Relaxed structures: Pm-3m KMgF3(100) on I4/mmm BaO2(001)

5 cells of KMgF3(100) on 5 of BaO2(001), with [01-2] along [120]; the film is strained by −4.0% and −4.0% in the plane and +2.9% along its normal. The learned potential PET-MAD placed the film on the substrate, for up to three pairs of terminations. DFT then relaxed up to 6 Å on each side of the interface, with the rest of the substrate held and the rest of the film rigid, and the same atoms of each slab alone.

The interface (30 Ba, 75 F, 25 K, 25 Mg and 60 O atoms), relaxed in r2SCAN+rVV10:
215
Lattice="3.7904 7.5807 0 -7.5807 3.7904 0 0 0 53.76" pbc="T T F"
O -3.794 3.781 7.292
O -0.004 3.781 7.292
O -3.794 7.572 7.292
O -0.004 7.572 7.292
O 3.787 7.572 7.292
Ba -1.901 1.881 8.051
Ba -5.691 5.672 8.051
Ba -1.901 5.672 8.051
Ba 1.89 5.672 8.051
Ba -1.901 9.462 8.051
O -3.797 3.783 8.786
O -0.006 3.783 8.786
O -3.797 7.573 8.786
O -0.006 7.573 8.786
O 3.784 7.573 8.786
O -1.898 1.896 10.689
O -5.688 5.687 10.689
O -1.898 5.687 10.689
O 1.892 5.687 10.689
O -1.898 9.477 10.689
Ba -3.794 3.784 11.431
Ba -0.003 3.784 11.431
Ba -3.794 7.574 11.431
Ba -0.003 7.574 11.431
Ba 3.787 7.574 11.431
O -1.895 1.895 12.168
O -5.686 5.686 12.168
O -1.895 5.686 12.168
O 1.895 5.686 12.168
O -1.895 9.476 12.168
O 0 0 14.085
O -3.79 3.79 14.085
O 0 3.79 14.085
O -3.79 7.581 14.085
O 0 7.581 14.085
Ba -1.895 1.895 14.829
Ba -5.686 5.686 14.829
Ba -1.895 5.686 14.829
Ba 1.895 5.686 14.829
Ba -1.895 9.476 14.829
O 0 0 15.574
O -3.79 3.79 15.574
O 0 3.79 15.574
O -3.79 7.581 15.574
O 0 7.581 15.574
O -1.895 1.895 17.491
O -5.686 5.686 17.491
O -1.895 5.686 17.491
O 1.895 5.686 17.491
O -1.895 9.476 17.491
Ba 0 0 18.236
Ba -3.79 3.79 18.236
Ba 0 3.79 18.236
Ba -3.79 7.581 18.236
Ba 0 7.581 18.236
O -1.895 1.895 18.981
O -5.686 5.686 18.981
O -1.895 5.686 18.981
O 1.895 5.686 18.981
O -1.895 9.476 18.981
O 0 0 20.897
O -3.79 3.79 20.897
O 0 3.79 20.897
O -3.79 7.581 20.897
O 0 7.581 20.897
Ba -1.909 1.889 21.64
Ba -5.68 5.67 21.642
Ba -1.899 5.699 21.641
Ba 1.91 5.688 21.642
Ba -1.896 9.474 21.634
O -0.019 0.033 22.377
O -3.759 3.81 22.376
O 0 3.79 22.38
O -3.819 7.562 22.377
O 0.02 7.553 22.376
O -1.895 9.483 24.159
O 1.957 5.707 24.348
O -1.913 5.754 24.348
O -1.959 1.874 24.354
O -5.662 5.626 24.353
Ba -7.554 3.8 25.046
Ba -3.78 3.767 25.038
Ba -0.001 3.791 24.983
Ba -3.801 7.606 25.049
Ba -0.022 7.57 25.041
O -1.893 9.477 25.637
O -1.894 1.932 25.843
O -5.716 5.688 25.843
O -1.862 5.692 25.837
O 1.899 5.655 25.838
F -4.13 3.116 27.812
F -6.852 3.44 27.825
F -0.662 7.972 27.814
F -3.389 8.297 27.825
Mg -2.944 1.593 28.049
Mg -5.33 4.621 28.066
F -3.759 5.708 28.119
Mg -2.188 6.794 28.069
F 1.932 7.601 28.117
Mg -4.56 9.822 28.086
F 1.095 2.29 28.307
F -1.488 2.756 28.292
F 1.563 4.875 28.316
F -1.023 5.34 28.295
Mg 0.037 3.816 28.467
K -1.854 9.497 30.034
F -3.074 1.562 30.109
F -5.295 4.49 30.116
F -2.217 6.923 30.115
F -4.43 9.857 30.122
K -0.377 1.126 30.162
K -2.656 4.222 30.157
K 0.445 6.506 30.16
K -4.856 7.19 30.166
F 0.03 3.814 30.344
Mg -3.006 1.544 32.191
F -1.489 2.668 32.229
F -4.137 3.057 32.201
F -6.789 3.432 32.205
Mg -5.276 4.562 32.193
F 1.558 4.958 32.228
F -1.11 5.337 32.229
F -3.755 5.708 32.158
F -6.401 6.08 32.227
Mg -2.235 6.854 32.194
F 1.93 7.604 32.158
F -0.721 7.986 32.2
F -3.373 8.359 32.203
Mg -4.504 9.874 32.195
Mg 0.035 3.814 32.274
K -0.344 1.16 34.245
F -2.997 1.539 34.245
F 0.035 3.813 34.245
K -2.618 4.192 34.245
F -5.271 4.572 34.245
K 0.414 6.467 34.245
F -2.239 6.846 34.245
K -4.892 7.225 34.245
K -1.86 9.499 34.245
F -4.513 9.878 34.245
Mg -2.997 1.539 36.276
F -1.481 2.676 36.276
F -4.134 3.055 36.276
F -6.787 3.434 36.276
Mg 0.035 3.813 36.276
Mg -5.271 4.572 36.276
F 1.551 4.951 36.276
F -1.102 5.33 36.276
F -3.755 5.709 36.276
F -6.408 6.088 36.276
Mg -2.239 6.846 36.276
F 1.93 7.604 36.276
F -0.723 7.983 36.276
F -3.376 8.362 36.276
Mg -4.513 9.878 36.276
K -0.344 1.16 38.308
F -2.997 1.539 38.308
F 0.035 3.813 38.308
K -2.618 4.192 38.308
F -5.271 4.572 38.308
K 0.414 6.467 38.308
F -2.239 6.846 38.308
K -4.892 7.225 38.308
K -1.86 9.499 38.308
F -4.513 9.878 38.308
Mg -2.997 1.539 40.339
F -1.481 2.676 40.339
F -4.134 3.055 40.339
F -6.787 3.434 40.339
Mg 0.035 3.813 40.339
Mg -5.271 4.572 40.339
F 1.551 4.951 40.339
F -1.102 5.33 40.339
F -3.755 5.709 40.339
F -6.408 6.088 40.339
Mg -2.239 6.846 40.339
F 1.93 7.604 40.339
F -0.723 7.983 40.339
F -3.376 8.362 40.339
Mg -4.513 9.878 40.339
K -0.348 1.156 42.375
F -2.999 1.54 42.375
F 0.034 3.814 42.375
K -2.622 4.189 42.375
F -5.273 4.572 42.375
K 0.41 6.463 42.375
F -2.241 6.846 42.375
K -4.896 7.221 42.375
K -1.864 9.495 42.375
F -4.515 9.878 42.375
Mg -2.998 1.54 44.418
F -1.483 2.677 44.411
F -4.136 3.055 44.41
F -6.789 3.435 44.411
Mg 0.034 3.814 44.418
Mg -5.273 4.572 44.418
F 1.55 4.952 44.411
F -1.104 5.33 44.41
F -3.757 5.709 44.411
F -6.41 6.088 44.41
Mg -2.24 6.847 44.418
F 1.928 7.604 44.41
F -0.725 7.984 44.411
F -3.378 8.362 44.41
Mg -4.514 9.879 44.418
K -0.343 1.161 46.419
K -2.617 4.194 46.419
K 0.415 6.468 46.419
K -4.891 7.226 46.419
K -1.859 9.5 46.419
F -2.998 1.541 46.45
F 0.034 3.815 46.45
F -5.272 4.573 46.45
F -2.24 6.847 46.45
F -4.514 9.88 46.45

The strained slab of Pm-3m KMgF3(100) alone (75 F, 25 K and 25 Mg atoms), relaxed in r2SCAN+rVV10:
125
Lattice="3.7904 7.5807 0 -7.5807 3.7904 0 0 0 32" pbc="T T F"
F -1.481 2.679 6.816
F -4.135 3.055 6.816
F -6.787 3.436 6.814
F 1.552 4.953 6.818
F -1.104 5.329 6.811
F -3.754 5.709 6.816
F -6.409 6.088 6.813
F 1.93 7.604 6.811
F -0.722 7.985 6.816
F -3.378 8.361 6.812
Mg -2.996 1.54 6.946
Mg 0.036 3.815 6.946
Mg -5.27 4.573 6.948
Mg -2.238 6.848 6.947
Mg -4.511 9.88 6.946
K -0.342 1.163 8.868
F -2.997 1.539 8.922
F 0.035 3.815 8.923
K -2.616 4.193 8.866
F -5.272 4.574 8.923
K 0.416 6.468 8.864
F -2.239 6.846 8.923
K -4.89 7.229 8.865
K -1.856 9.502 8.871
F -4.511 9.881 8.922
F -1.48 2.677 10.941
F -4.134 3.056 10.941
F -6.787 3.436 10.945
F 1.552 4.953 10.941
F -1.102 5.33 10.943
F -3.754 5.709 10.944
F -6.407 6.089 10.943
F 1.93 7.604 10.941
F -0.723 7.985 10.942
F -3.376 8.363 10.942
Mg -2.996 1.54 10.954
Mg 0.037 3.815 10.954
Mg -5.27 4.573 10.957
Mg -2.238 6.847 10.954
Mg -4.512 9.88 10.953
K -0.343 1.161 12.983
F -2.996 1.54 12.983
F 0.036 3.815 12.983
K -2.617 4.194 12.983
F -5.27 4.573 12.983
K 0.415 6.468 12.983
F -2.238 6.847 12.983
K -4.891 7.226 12.983
K -1.859 9.5 12.983
F -4.512 9.879 12.983
Mg -2.996 1.54 15.015
F -1.48 2.678 15.015
F -4.133 3.057 15.015
F -6.786 3.436 15.015
Mg 0.036 3.815 15.015
Mg -5.27 4.573 15.015
F 1.552 4.952 15.015
F -1.101 5.331 15.015
F -3.754 5.71 15.015
F -6.407 6.089 15.015
Mg -2.238 6.847 15.015
F 1.931 7.605 15.015
F -0.722 7.984 15.015
F -3.375 8.363 15.015
Mg -4.512 9.879 15.015
K -0.343 1.161 17.047
F -2.996 1.54 17.047
F 0.036 3.815 17.047
K -2.617 4.194 17.047
F -5.27 4.573 17.047
K 0.415 6.468 17.047
F -2.238 6.847 17.047
K -4.891 7.226 17.047
K -1.859 9.5 17.047
F -4.512 9.879 17.047
Mg -2.996 1.54 19.078
F -1.48 2.678 19.078
F -4.133 3.057 19.078
F -6.786 3.436 19.078
Mg 0.036 3.815 19.078
Mg -5.27 4.573 19.078
F 1.552 4.952 19.078
F -1.101 5.331 19.078
F -3.754 5.71 19.078
F -6.407 6.089 19.078
Mg -2.238 6.847 19.078
F 1.931 7.605 19.078
F -0.722 7.984 19.078
F -3.375 8.363 19.078
Mg -4.512 9.879 19.078
K -0.347 1.158 21.114
F -2.998 1.541 21.114
F 0.035 3.815 21.114
K -2.621 4.19 21.114
F -5.272 4.573 21.114
K 0.411 6.464 21.114
F -2.24 6.847 21.114
K -4.895 7.222 21.114
K -1.863 9.496 21.114
F -4.514 9.88 21.114
F -1.482 2.679 23.149
F -4.135 3.057 23.149
F -6.788 3.437 23.149
F 1.55 4.953 23.149
F -1.103 5.331 23.149
F -3.756 5.711 23.149
F -6.409 6.089 23.149
F 1.929 7.605 23.149
F -0.724 7.985 23.149
F -3.377 8.363 23.149
Mg -2.997 1.541 23.157
Mg 0.035 3.816 23.157
Mg -5.272 4.574 23.157
Mg -2.239 6.848 23.157
Mg -4.513 9.88 23.157
K -0.342 1.163 25.157
F -2.997 1.542 25.189
F 0.035 3.816 25.189
K -2.616 4.195 25.157
F -5.271 4.574 25.189
K 0.416 6.469 25.157
F -2.239 6.849 25.189
K -4.891 7.227 25.157
K -1.858 9.501 25.157
F -4.513 9.881 25.189

The interface (30 Ba, 75 F, 25 K, 25 Mg and 60 O atoms), relaxed in r2SCAN+rVV10:
215
Lattice="3.7904 7.5807 0 -7.5807 3.7904 0 0 0 53.76" pbc="T T F"
O -3.794 3.781 7.181
O -0.004 3.781 7.181
O -3.794 7.572 7.181
O -0.004 7.572 7.181
O 3.787 7.572 7.181
Ba -1.901 1.881 7.94
Ba -5.691 5.672 7.94
Ba -1.901 5.672 7.94
Ba 1.89 5.672 7.94
Ba -1.901 9.462 7.94
O -3.797 3.783 8.675
O -0.006 3.783 8.675
O -3.797 7.573 8.675
O -0.006 7.573 8.675
O 3.784 7.573 8.675
O -1.898 1.896 10.578
O -5.688 5.687 10.578
O -1.898 5.687 10.578
O 1.892 5.687 10.578
O -1.898 9.477 10.578
Ba -3.794 3.784 11.32
Ba -0.003 3.784 11.32
Ba -3.794 7.574 11.32
Ba -0.003 7.574 11.32
Ba 3.787 7.574 11.32
O -1.895 1.895 12.057
O -5.686 5.686 12.057
O -1.895 5.686 12.057
O 1.895 5.686 12.057
O -1.895 9.476 12.057
O 0 0 13.973
O -3.79 3.79 13.973
O 0 3.79 13.973
O -3.79 7.581 13.973
O 0 7.581 13.973
Ba -1.895 1.895 14.718
Ba -5.686 5.686 14.718
Ba -1.895 5.686 14.718
Ba 1.895 5.686 14.718
Ba -1.895 9.476 14.718
O 0 0 15.463
O -3.79 3.79 15.463
O 0 3.79 15.463
O -3.79 7.581 15.463
O 0 7.581 15.463
O -1.895 1.895 17.38
O -5.686 5.686 17.38
O -1.895 5.686 17.38
O 1.895 5.686 17.38
O -1.895 9.476 17.38
Ba 0 0 18.125
Ba -3.79 3.79 18.125
Ba 0 3.79 18.125
Ba -3.79 7.581 18.125
Ba 0 7.581 18.125
O -1.895 1.895 18.87
O -5.686 5.686 18.87
O -1.895 5.686 18.87
O 1.895 5.686 18.87
O -1.895 9.476 18.87
O 0 0 20.786
O -3.79 3.79 20.786
O 0 3.79 20.786
O -3.79 7.581 20.786
O 0 7.581 20.786
Ba -1.91 1.89 21.528
Ba -5.678 5.685 21.507
Ba -1.889 5.698 21.545
Ba 1.891 5.693 21.534
Ba -1.888 9.461 21.545
O -7.573 3.8 22.262
O -3.791 3.8 22.265
O 0.003 3.777 22.262
O -3.807 7.581 22.266
O 0.011 7.579 22.269
O -1.931 1.902 24.186
O -5.673 5.682 24.17
O -1.855 5.71 24.188
O 1.892 5.713 24.194
O -1.899 9.431 24.184
Ba -7.557 3.798 24.858
Ba -3.782 3.808 24.908
Ba -0.01 3.766 24.855
Ba -3.819 7.599 24.935
Ba 0.016 7.568 25.043
O -1.888 1.919 25.673
O -5.685 5.677 25.652
O -1.891 5.671 25.677
O 1.914 5.686 25.683
O -1.909 9.483 25.673
F 0.318 7.364 28.088
F -0.376 2.046 28.22
F -2.735 5.015 28.241
F -4.892 8.054 28.186
K -3.025 2.4 28.256
K -0.044 4.71 28.263
K -5.351 5.447 28.272
K 2.991 6.924 28.257
K -2.285 7.733 28.258
F -1.921 10.421 28.257
Mg -0.402 2.033 30.232
Mg -2.687 5.057 30.24
F 1.488 5.824 30.175
F -1.157 6.195 30.205
Mg 0.349 7.34 30.216
Mg -4.946 8.091 30.224
F 1.865 8.47 30.207
F -0.789 8.846 30.231
Mg -1.921 10.377 30.245
F 1.11 3.182 30.253
F -1.538 3.548 30.26
F -4.194 3.92 30.314
F -6.859 4.306 30.287
F -3.805 6.584 30.277
F -3.441 9.239 30.252
F -0.415 2.031 32.277
K -3.059 2.411 32.288
K -0.025 4.682 32.285
F -2.662 5.072 32.282
K -5.332 5.444 32.289
K 3.008 6.96 32.285
F 0.358 7.33 32.258
K -2.302 7.717 32.286
F -4.963 8.111 32.271
F -1.924 10.356 32.286
Mg -0.405 2.031 34.313
F 1.111 3.168 34.313
F -1.542 3.547 34.313
F -4.196 3.926 34.313
F -6.849 4.306 34.313
Mg -2.679 5.064 34.313
F 1.49 5.822 34.313
F -1.163 6.201 34.313
F -3.817 6.58 34.313
Mg 0.353 7.338 34.313
Mg -4.954 8.096 34.313
F 1.869 8.475 34.313
F -0.784 8.854 34.313
F -3.438 9.233 34.313
Mg -1.921 10.37 34.313
F -0.405 2.031 36.345
K -3.058 2.41 36.345
K -0.026 4.685 36.345
F -2.679 5.064 36.345
K -5.333 5.443 36.345
K 3.006 6.959 36.345
F 0.353 7.338 36.345
K -2.3 7.717 36.345
F -4.954 8.096 36.345
F -1.921 10.37 36.345
Mg -0.405 2.031 38.376
F 1.111 3.168 38.376
F -1.542 3.547 38.376
F -4.196 3.926 38.376
F -6.849 4.306 38.376
Mg -2.679 5.064 38.376
F 1.49 5.822 38.376
F -1.163 6.201 38.376
F -3.817 6.58 38.376
Mg 0.353 7.338 38.376
Mg -4.954 8.096 38.376
F 1.869 8.475 38.376
F -0.784 8.854 38.376
F -3.438 9.233 38.376
Mg -1.921 10.37 38.376
F -0.405 2.031 40.407
K -3.058 2.41 40.407
K -0.026 4.685 40.407
F -2.679 5.064 40.407
K -5.333 5.443 40.407
K 3.006 6.959 40.407
F 0.353 7.338 40.407
K -2.3 7.717 40.407
F -4.954 8.096 40.407
F -1.921 10.37 40.407
Mg -0.405 2.032 42.437
F 1.11 3.17 42.448
F -1.545 3.547 42.448
F -4.197 3.928 42.448
F -6.851 4.305 42.448
Mg -2.679 5.065 42.437
F 1.488 5.821 42.448
F -1.164 6.202 42.448
F -3.819 6.579 42.448
Mg 0.353 7.339 42.437
Mg -4.953 8.097 42.437
F 1.868 8.476 42.448
F -0.787 8.853 42.448
F -3.438 9.234 42.448
Mg -1.921 10.371 42.437
F -0.406 2.032 44.468
K -3.058 2.412 44.522
K -0.026 4.686 44.522
F -2.68 5.064 44.468
K -5.332 5.444 44.522
K 3.006 6.96 44.522
F 0.352 7.339 44.468
K -2.3 7.718 44.522
F -4.955 8.097 44.468
F -1.922 10.371 44.468
Mg -0.406 2.032 46.442
Mg -2.681 5.064 46.442
Mg 0.351 7.339 46.442
Mg -4.955 8.097 46.442
Mg -1.923 10.371 46.442
F 1.109 3.169 46.573
F -1.546 3.547 46.575
F -4.198 3.927 46.573
F -6.852 4.305 46.575
F 1.487 5.821 46.575
F -1.166 6.201 46.573
F -3.82 6.579 46.575
F 1.867 8.476 46.573
F -0.787 8.854 46.575
F -3.44 9.233 46.573

The strained slab of Pm-3m KMgF3(100) alone (75 F, 25 K and 25 Mg atoms), relaxed in r2SCAN+rVV10:
125
Lattice="3.7904 7.5807 0 -7.5807 3.7904 0 0 0 32" pbc="T T F"
F -0.404 2.031 6.819
F -2.678 5.063 6.819
F 0.354 7.337 6.819
F -4.953 8.095 6.819
F -1.92 10.37 6.819
K -3.057 2.41 6.853
K -0.024 4.685 6.853
K -5.331 5.443 6.853
K 3.008 6.959 6.853
K -2.299 7.717 6.853
Mg -0.404 2.031 8.841
Mg -2.678 5.063 8.841
Mg 0.354 7.337 8.841
Mg -4.952 8.095 8.841
Mg -1.92 10.37 8.841
F 1.112 3.168 8.858
F -1.541 3.547 8.857
F -4.194 3.926 8.858
F -6.848 4.305 8.857
F 1.491 5.821 8.857
F -1.162 6.2 8.858
F -3.816 6.579 8.857
F 1.87 8.474 8.858
F -0.783 8.853 8.857
F -3.436 9.232 8.858
F -0.404 2.031 10.887
K -3.057 2.41 10.892
K -0.024 4.684 10.892
F -2.678 5.063 10.887
K -5.331 5.442 10.892
K 3.008 6.958 10.892
F 0.354 7.337 10.887
K -2.299 7.716 10.892
F -4.952 8.095 10.887
F -1.92 10.37 10.887
Mg -0.403 2.031 12.926
F 1.113 3.168 12.926
F -1.541 3.547 12.926
F -4.194 3.926 12.926
F -6.847 4.305 12.926
Mg -2.678 5.063 12.926
F 1.492 5.821 12.926
F -1.161 6.2 12.926
F -3.815 6.579 12.926
Mg 0.355 7.337 12.926
Mg -4.952 8.095 12.926
F 1.871 8.474 12.926
F -0.782 8.853 12.926
F -3.436 9.232 12.926
Mg -1.92 10.369 12.926
F -0.403 2.031 14.957
K -3.057 2.41 14.957
K -0.024 4.684 14.957
F -2.678 5.063 14.957
K -5.331 5.442 14.957
K 3.008 6.958 14.957
F 0.355 7.337 14.957
K -2.299 7.716 14.957
F -4.952 8.095 14.957
F -1.92 10.369 14.957
Mg -0.403 2.031 16.989
F 1.113 3.168 16.989
F -1.541 3.547 16.989
F -4.194 3.926 16.989
F -6.847 4.305 16.989
Mg -2.678 5.063 16.989
F 1.492 5.821 16.989
F -1.161 6.2 16.989
F -3.815 6.579 16.989
Mg 0.355 7.337 16.989
Mg -4.952 8.095 16.989
F 1.871 8.474 16.989
F -0.782 8.853 16.989
F -3.436 9.232 16.989
Mg -1.92 10.369 16.989
F -0.403 2.031 19.02
K -3.057 2.41 19.02
K -0.024 4.684 19.02
F -2.678 5.063 19.02
K -5.331 5.442 19.02
K 3.008 6.958 19.02
F 0.355 7.337 19.02
K -2.299 7.716 19.02
F -4.952 8.095 19.02
F -1.92 10.369 19.02
Mg -0.403 2.032 21.05
Mg -2.678 5.064 21.05
Mg 0.355 7.338 21.05
Mg -4.952 8.096 21.05
Mg -1.919 10.37 21.05
F 1.112 3.169 21.061
F -1.543 3.546 21.061
F -4.195 3.927 21.061
F -6.849 4.304 21.061
F 1.489 5.82 21.061
F -1.163 6.201 21.061
F -3.817 6.578 21.061
F 1.87 8.475 21.061
F -0.785 8.852 21.061
F -3.437 9.233 21.061
F -0.405 2.031 23.081
K -3.057 2.411 23.134
K -0.024 4.685 23.134
F -2.679 5.064 23.081
K -5.331 5.443 23.134
K 3.008 6.959 23.134
F 0.354 7.338 23.081
K -2.298 7.718 23.134
F -4.953 8.096 23.081
F -1.921 10.37 23.081
Mg -0.405 2.031 25.055
Mg -2.679 5.064 25.055
Mg 0.353 7.338 25.055
Mg -4.953 8.096 25.055
Mg -1.921 10.37 25.055
F 1.11 3.168 25.186
F -1.544 3.546 25.187
F -4.196 3.926 25.186
F -6.85 4.304 25.187
F 1.488 5.821 25.187
F -1.164 6.201 25.186
F -3.818 6.579 25.187
F 1.868 8.475 25.186
F -0.786 8.853 25.187
F -3.438 9.233 25.186
